Relaxed structures: FrTlBr2

In FrTlBr2, a fraction x of the Br atoms was replaced by I. Every composition used one cell of 8 atoms with 4 of these sites, and the atoms and the lattice relaxed.

FrTlBr2 (R-3m), relaxed in r2SCAN (our DFT code):
{"group": "R-3m", "cell": {"a": 4.985, "c": 24.534}, "sites": [["Br", "6c", 0, 0, 0.2399], ["Fr", "3a", 0, 0, 0], ["Tl", "3b", 0, 0, 0.5]]}

FrTlBr2 (R-3m), relaxed in PBEsol (our DFT code):
{"group": "R-3m", "cell": {"a": 4.895, "c": 24.075}, "sites": [["Br", "6c", 0, 0, 0.24], ["Fr", "3a", 0, 0, 0], ["Tl", "3b", 0, 0, 0.5]]}

FrTlBr2 (started in R-3m), relaxed in optB86b-vdW (VASP):
{"group": "C2/m", "cell": {"a": 8.54, "b": 4.928, "c": 8.558, "beta": 109.41}, "sites": [["Br", "4i", 0.2405, 0, 0.7214], ["Fr", "2a", 0, 0, 0], ["Tl", "2d", 0, 0.5, 0.5]]}

FrTlBr2 (started in R-3m), relaxed in mBEEF (VASP):
{"group": "C2/m", "cell": {"a": 8.754, "b": 5.049, "c": 8.764, "beta": 109.42}, "sites": [["Br", "4i", 0.2413, 0, 0.7241], ["Fr", "2a", 0, 0, 0], ["Tl", "2d", 0, 0.5, 0.5]]}

FrTlBr2 (started in R-3m), relaxed in B3PW91 (VASP):
{"group": "C2/m", "cell": {"a": 8.744, "b": 5.041, "c": 8.768, "beta": 109.39}, "sites": [["Br", "4i", 0.2409, 0, 0.7231], ["Fr", "2a", 0, 0, 0], ["Tl", "2d", 0, 0.5, 0.5]]}

FrTlBr2 (started in R-3m), relaxed in HSE06 (VASP):
{"group": "C2/m", "cell": {"a": 8.7, "b": 5.024, "c": 8.728, "beta": 109.41}, "sites": [["Br", "4i", 0.2412, 0, 0.7234], ["Fr", "2a", 0, 0, 0], ["Tl", "2d", 0, 0.5, 0.5]]}

Fr2Tl2IBr3 (Pm), relaxed in PBEsol (our DFT code):
{"group": "Pm", "cell": {"a": 8.601, "b": 4.961, "c": 8.64, "beta": 109.37}, "sites": [["Br", "1a", 0.2431, 0, 0.7235], ["Br", "1b", 0.2569, 0.5, 0.2767], ["Br", "1b", 0.7368, 0.5, 0.7189], ["Fr", "1a", 0.0014, 0, 0.9903], ["Fr", "1b", 0.491, 0.5, 0.9889], ["I", "1a", 0.7644, 0, 0.2886], ["Tl", "1a", 0.492, 0, 0.5032], ["Tl", "1b", 0.0144, 0.5, 0.5099]]}

Fr2Tl2IBr3 (Pm), relaxed in HSE06 (VASP):
{"group": "Pm", "cell": {"a": 8.843, "b": 5.097, "c": 8.86, "beta": 109.41}, "sites": [["Br", "1a", 0.2452, 0, 0.726], ["Br", "1b", 0.2544, 0.5, 0.2735], ["Br", "1b", 0.7365, 0.5, 0.7246], ["Fr", "1a", 0.0014, 0, 0.9893], ["Fr", "1b", 0.4901, 0.5, 0.9904], ["I", "1a", 0.7639, 0, 0.2851], ["Tl", "1a", 0.4939, 0, 0.5043], ["Tl", "1b", 0.0146, 0.5, 0.5066]]}

FrTlIBr (P2/m), relaxed in PBEsol (our DFT code):
{"group": "P2/m", "cell": {"a": 8.751, "b": 5.04, "c": 8.785, "beta": 109.35}, "sites": [["Br", "2n", 0.2599, 0.5, 0.2777], ["Fr", "1a", 0, 0, 0], ["Fr", "1e", 0.5, 0.5, 0], ["I", "2m", 0.2388, 0, 0.7151], ["Tl", "1f", 0, 0.5, 0.5], ["Tl", "1g", 0.5, 0, 0.5]]}

FrTlIBr (P2/m), relaxed in optB86b-vdW (VASP):
{"group": "P2/m", "cell": {"a": 8.797, "b": 5.061, "c": 8.863, "beta": 109.21}, "sites": [["Br", "2n", 0.2593, 0.5, 0.2757], ["Fr", "1a", 0, 0, 0], ["Fr", "1e", 0.5, 0.5, 0], ["I", "2m", 0.2395, 0, 0.7171], ["Tl", "1f", 0, 0.5, 0.5], ["Tl", "1g", 0.5, 0, 0.5]]}

FrTlIBr (P2/m), relaxed in mBEEF (VASP):
{"group": "P2/m", "cell": {"a": 9.05, "b": 5.214, "c": 9.051, "beta": 109.44}, "sites": [["Br", "2n", 0.2585, 0.5, 0.27], ["Fr", "1a", 0, 0, 0], ["Fr", "1e", 0.5, 0.5, 0], ["I", "2m", 0.2401, 0, 0.7175], ["Tl", "1f", 0, 0.5, 0.5], ["Tl", "1g", 0.5, 0, 0.5]]}

FrTlIBr (P2/m), relaxed in B3PW91 (VASP):
{"group": "P2/m", "cell": {"a": 9.041, "b": 5.198, "c": 9.058, "beta": 109.38}, "sites": [["Br", "2n", 0.2591, 0.5, 0.2723], ["Fr", "1a", 0, 0, 0], ["Fr", "1e", 0.5, 0.5, 0], ["I", "2m", 0.2396, 0, 0.7173], ["Tl", "1f", 0, 0.5, 0.5], ["Tl", "1g", 0.5, 0, 0.5]]}

FrTlIBr (P2/m), relaxed in HSE06 (VASP):
{"group": "P2/m", "cell": {"a": 8.992, "b": 5.178, "c": 9.013, "beta": 109.4}, "sites": [["Br", "2n", 0.2588, 0.5, 0.2721], ["Fr", "1a", 0, 0, 0], ["Fr", "1e", 0.5, 0.5, 0], ["I", "2m", 0.2397, 0, 0.7176], ["Tl", "1f", 0, 0.5, 0.5], ["Tl", "1g", 0.5, 0, 0.5]]}

FrTlI2 (R-3m), relaxed in r2SCAN (our DFT code):
{"group": "R-3m", "cell": {"a": 5.267, "c": 26.155}, "sites": [["Fr", "3a", 0, 0, 0], ["I", "6c", 0, 0, 0.2392], ["Tl", "3b", 0, 0, 0.5]]}

FrTlI2 (started in R-3m), relaxed in PBEsol (our DFT code):
{"group": "C2/m", "cell": {"a": 8.916, "b": 5.149, "c": 9.033, "beta": 109.21}, "sites": [["Fr", "2a", 0, 0, 0], ["I", "4i", 0.2388, 0, 0.7164], ["Tl", "2d", 0, 0.5, 0.5]]}

FrTlI2 (started in R-3m), relaxed in optB86b-vdW (VASP):
{"group": "C2/m", "cell": {"a": 8.965, "b": 5.176, "c": 9.122, "beta": 109.11}, "sites": [["Fr", "2a", 0, 0, 0], ["I", "4i", 0.2397, 0, 0.7189], ["Tl", "2d", 0, 0.5, 0.5]]}

FrTlI2 (started in R-3m), relaxed in mBEEF (VASP):
{"group": "C2/m", "cell": {"a": 9.271, "b": 5.35, "c": 9.313, "beta": 109.38}, "sites": [["Fr", "2a", 0, 0, 0], ["I", "4i", 0.2406, 0, 0.7217], ["Tl", "2d", 0, 0.5, 0.5]]}

FrTlI2 (started in R-3m), relaxed in HSE06 (VASP):
{"group": "C2/m", "cell": {"a": 9.185, "b": 5.304, "c": 9.255, "beta": 109.33}, "sites": [["Fr", "2a", 0, 0, 0], ["I", "4i", 0.2401, 0, 0.7202], ["Tl", "2d", 0, 0.5, 0.5]]}
